Relaxed structures: Fd-3m C(110) on Pnma SrH2(100)

6 cells of C(110) on 2 of SrH2(100), with [001] along [001]; the film is strained by +2.4% and +1.5% in the plane and −0.2% along its normal. The learned potential PET-MAD placed the film on the substrate, for up to three pairs of terminations. DFT then relaxed up to 6 Å on each side of the interface, with the rest of the substrate held and the rest of the film rigid, and the same atoms of each slab alone.

The interface (C132H60Sr24), relaxed in r2SCAN+rVV10:
216
Lattice="0 7.2865 0 -7.6627 0 0 0 0 46.08" pbc="T T F"
H -4.786 4.979 6.746
H -0.955 4.979 6.746
H -4.784 0.625 7.02
H -0.952 0.625 7.02
Sr -6.697 6.364 7.615
Sr -2.866 6.364 7.615
Sr -4.786 2.851 7.967
Sr -0.955 2.851 7.967
H -6.704 4.082 8.558
H -2.873 4.082 8.558
H -6.7 1.266 9.203
H -2.869 1.266 9.203
H -4.786 5.961 9.587
H -0.955 5.961 9.587
H -4.786 3.109 10.372
H -0.955 3.109 10.372
Sr -6.702 4.469 10.942
Sr -2.87 4.469 10.942
Sr -4.787 0.79 11.034
Sr -0.956 0.79 11.034
H -6.703 6.769 11.679
H -2.872 6.769 11.679
H -6.705 2.345 12.406
H -2.873 2.345 12.406
H -4.789 4.941 12.744
H -0.958 4.941 12.744
H -4.789 0.518 13.496
H -0.958 0.518 13.496
Sr -6.705 6.466 14.088
Sr -2.873 6.466 14.088
Sr -4.789 2.823 14.221
Sr -0.958 2.823 14.221
H -6.705 4.161 14.814
H -2.873 4.161 14.814
H -6.705 1.298 15.566
H -2.873 1.298 15.566
H -4.789 5.988 15.903
H -0.958 5.988 15.903
H -4.789 3.125 16.655
H -0.958 3.125 16.655
Sr -6.705 4.463 17.248
Sr -2.873 4.463 17.248
Sr -4.789 0.82 17.381
Sr -0.958 0.82 17.381
H -6.705 6.769 17.973
H -2.873 6.769 17.973
H -6.705 2.345 18.725
H -2.873 2.345 18.725
H -4.789 4.941 19.063
H -0.958 4.941 19.063
H -4.795 0.506 19.861
H -0.965 0.504 19.882
Sr -6.705 6.421 20.432
Sr -2.888 6.414 20.427
Sr -4.796 2.836 20.511
Sr -0.965 2.845 20.485
H -6.71 4.116 21.072
H -2.884 4.111 21.08
H -6.698 1.409 21.793
H -2.904 1.39 21.798
H -4.79 5.739 22.117
H -0.979 5.724 22.063
H -4.806 3.006 23.032
H -0.973 2.96 22.963
H -6.716 6.683 23.231
H -2.887 6.685 23.301
Sr -4.807 0.631 23.443
Sr -0.97 0.601 23.361
Sr -6.777 4.399 23.482
Sr -2.837 4.391 23.497
H -7.442 2.342 25.134
H -2.395 2.334 25.131
C -7.473 3.022 26.015
C -2.366 3.022 26.009
C -3.659 3.845 26.039
C -1.086 3.88 25.951
C -6.202 0.15 26.134
C -3.639 0.151 26.136
C -1.09 0.166 26.125
C -4.921 3.158 26.102
C -6.18 3.839 26.051
C -7.482 6.734 26.191
C -4.92 6.749 26.191
C -2.36 6.737 26.194
C -6.207 1.229 27.2
C -3.635 1.228 27.201
C -1.091 1.227 27.23
C -7.484 2.093 27.236
C -4.92 2.067 27.168
C -2.36 2.095 27.235
C -6.205 4.811 27.206
C -3.638 4.809 27.204
C -1.089 4.779 27.188
C -7.482 5.652 27.203
C -4.921 5.661 27.203
C -2.361 5.65 27.2
C -6.199 0.261 28.481
C -3.644 0.26 28.482
C -1.09 0.261 28.486
C -7.476 2.997 28.49
C -4.922 3.008 28.477
C -2.368 2.998 28.489
C -6.199 3.902 28.487
C -3.645 3.902 28.486
C -1.09 3.899 28.483
C -7.478 6.64 28.485
C -4.922 6.642 28.483
C -2.364 6.642 28.485
C -6.199 1.171 29.736
C -3.645 1.171 29.736
C -1.091 1.171 29.736
C -7.476 2.083 29.736
C -4.922 2.083 29.736
C -2.368 2.083 29.736
C -6.199 4.814 29.736
C -3.645 4.814 29.736
C -1.091 4.814 29.736
C -7.476 5.726 29.736
C -4.922 5.726 29.736
C -2.368 5.726 29.736
C -6.199 0.261 30.992
C -3.645 0.261 30.992
C -1.091 0.261 30.992
C -7.476 2.993 30.992
C -4.922 2.993 30.992
C -2.368 2.993 30.992
C -6.199 3.904 30.992
C -3.645 3.904 30.992
C -1.091 3.904 30.992
C -7.476 6.636 30.992
C -4.922 6.636 30.992
C -2.368 6.636 30.992
C -6.199 1.171 32.248
C -3.645 1.171 32.248
C -1.091 1.171 32.248
C -7.476 2.083 32.248
C -4.922 2.083 32.248
C -2.368 2.083 32.248
C -6.199 4.814 32.248
C -3.645 4.814 32.248
C -1.091 4.814 32.248
C -7.476 5.726 32.248
C -4.922 5.726 32.248
C -2.368 5.726 32.248
C -6.199 0.261 33.504
C -3.645 0.261 33.504
C -1.091 0.261 33.504
C -7.476 2.993 33.504
C -4.922 2.993 33.504
C -2.368 2.993 33.504
C -6.199 3.904 33.504
C -3.645 3.904 33.504
C -1.091 3.904 33.504
C -7.476 6.636 33.504
C -4.922 6.636 33.504
C -2.368 6.636 33.504
C -6.199 1.171 34.76
C -3.645 1.171 34.76
C -1.091 1.171 34.76
C -7.476 2.083 34.76
C -4.922 2.083 34.76
C -2.368 2.083 34.76
C -6.199 4.814 34.76
C -3.645 4.814 34.76
C -1.091 4.814 34.76
C -7.476 5.726 34.76
C -4.922 5.726 34.76
C -2.368 5.726 34.76
C -6.2 0.262 36.01
C -3.645 0.262 36.01
C -1.091 0.262 36.01
C -7.477 2.993 36.011
C -4.923 2.993 36.011
C -2.368 2.993 36.011
C -6.2 3.905 36.01
C -3.645 3.905 36.01
C -1.091 3.905 36.01
C -7.477 6.636 36.011
C -4.923 6.636 36.011
C -2.368 6.636 36.011
C -6.2 1.176 37.264
C -3.646 1.176 37.264
C -1.092 1.176 37.264
C -7.477 2.078 37.264
C -4.923 2.078 37.264
C -2.369 2.078 37.264
C -6.2 4.819 37.264
C -3.646 4.819 37.264
C -1.092 4.819 37.264
C -7.477 5.721 37.264
C -4.923 5.721 37.264
C -2.369 5.721 37.264
C -6.2 0.236 38.481
C -3.645 0.236 38.481
C -1.091 0.236 38.481
C -7.477 3.018 38.482
C -4.923 3.018 38.482
C -2.369 3.018 38.482
C -6.2 3.879 38.481
C -3.645 3.879 38.481
C -1.091 3.879 38.481
C -7.477 6.661 38.482
C -4.923 6.661 38.482
C -2.369 6.661 38.482
H -6.197 0.827 39.401
H -3.643 0.827 39.401
H -1.089 0.827 39.401
H -7.476 2.428 39.402
H -4.922 2.428 39.402
H -2.368 2.428 39.402
H -6.197 4.47 39.401
H -3.643 4.47 39.401
H -1.089 4.47 39.401
H -7.476 6.071 39.402
H -4.922 6.071 39.402
H -2.368 6.071 39.402

The strained slab of Fd-3m C(110) alone (C132H12), relaxed in r2SCAN+rVV10:
144
Lattice="0 7.2865 0 -7.6627 0 0 0 0 26.88" pbc="T T F"
C -6.244 0.017 6.823
C -3.69 0.017 6.823
C -1.136 0.017 6.824
C -7.522 2.989 6.826
C -4.968 2.986 6.825
C -2.414 2.986 6.824
C -6.245 3.661 6.826
C -3.691 3.66 6.825
C -1.137 3.661 6.825
C -7.521 6.631 6.824
C -4.967 6.63 6.823
C -2.413 6.63 6.824
C -6.245 1.085 7.854
C -3.691 1.085 7.854
C -1.135 1.085 7.855
C -7.521 1.921 7.857
C -4.968 1.919 7.856
C -2.413 1.918 7.854
C -6.245 4.729 7.856
C -3.69 4.728 7.856
C -1.136 4.729 7.855
C -7.521 5.564 7.856
C -4.967 5.562 7.854
C -2.414 5.563 7.856
C -6.243 0.133 9.15
C -3.693 0.134 9.15
C -2.414 2.871 9.15
C -4.968 6.514 9.15
C -1.137 0.132 9.15
C -7.523 2.874 9.152
C -4.967 2.872 9.15
C -6.244 3.775 9.15
C -3.691 3.775 9.152
C -1.139 3.776 9.15
C -7.521 6.517 9.151
C -2.416 6.516 9.151
C -6.246 1.047 10.399
C -3.691 1.047 10.399
C -1.137 1.047 10.399
C -7.523 1.958 10.399
C -4.968 1.958 10.399
C -2.414 1.958 10.399
C -6.246 4.69 10.399
C -3.691 4.69 10.399
C -1.137 4.69 10.399
C -7.523 5.601 10.399
C -4.968 5.601 10.399
C -2.414 5.601 10.399
C -6.246 0.137 11.655
C -3.691 0.137 11.655
C -1.137 0.137 11.655
C -7.523 2.868 11.655
C -4.969 2.868 11.655
C -2.414 2.868 11.655
C -6.246 3.78 11.655
C -3.691 3.78 11.655
C -1.137 3.78 11.655
C -7.523 6.512 11.655
C -4.969 6.512 11.655
C -2.414 6.512 11.655
C -6.246 1.047 12.911
C -3.691 1.047 12.911
C -1.137 1.047 12.911
C -7.523 1.958 12.911
C -4.968 1.958 12.911
C -2.414 1.958 12.911
C -6.246 4.69 12.911
C -3.691 4.69 12.911
C -1.137 4.69 12.911
C -7.523 5.601 12.911
C -4.968 5.601 12.911
C -2.414 5.601 12.911
C -6.246 0.137 14.167
C -3.691 0.137 14.167
C -1.137 0.137 14.167
C -7.523 2.868 14.167
C -4.969 2.868 14.167
C -2.414 2.868 14.167
C -6.246 3.78 14.167
C -3.691 3.78 14.167
C -1.137 3.78 14.167
C -7.523 6.512 14.167
C -4.969 6.512 14.167
C -2.414 6.512 14.167
C -6.246 1.047 15.423
C -3.691 1.047 15.423
C -1.137 1.047 15.423
C -7.523 1.958 15.423
C -4.968 1.958 15.423
C -2.414 1.958 15.423
C -6.246 4.69 15.423
C -3.691 4.69 15.423
C -1.137 4.69 15.423
C -7.523 5.601 15.423
C -4.968 5.601 15.423
C -2.414 5.601 15.423
C -6.246 0.137 16.674
C -3.692 0.137 16.674
C -1.138 0.137 16.674
C -7.523 2.868 16.674
C -4.969 2.868 16.674
C -2.415 2.868 16.674
C -6.246 3.78 16.674
C -3.692 3.78 16.674
C -1.138 3.78 16.674
C -7.523 6.512 16.674
C -4.969 6.512 16.674
C -2.415 6.512 16.674
C -6.246 1.051 17.927
C -3.692 1.051 17.927
C -1.138 1.051 17.927
C -7.523 1.954 17.928
C -4.969 1.954 17.928
C -2.415 1.954 17.928
C -6.246 4.695 17.927
C -3.692 4.695 17.927
C -1.138 4.695 17.927
C -7.523 5.597 17.928
C -4.969 5.597 17.928
C -2.415 5.597 17.928
C -6.246 0.112 19.145
C -3.692 0.112 19.145
C -1.138 0.112 19.145
C -7.523 2.893 19.145
C -4.969 2.893 19.145
C -2.415 2.893 19.145
C -6.246 3.755 19.145
C -3.692 3.755 19.145
C -1.138 3.755 19.145
C -7.523 6.536 19.145
C -4.969 6.536 19.145
C -2.415 6.536 19.145
H -6.244 0.702 20.065
H -3.689 0.702 20.065
H -1.135 0.702 20.065
H -7.522 2.303 20.065
H -4.968 2.303 20.065
H -2.414 2.303 20.065
H -6.244 4.346 20.065
H -3.689 4.346 20.065
H -1.135 4.346 20.065
H -7.522 5.946 20.065
H -4.968 5.946 20.065
H -2.414 5.946 20.065
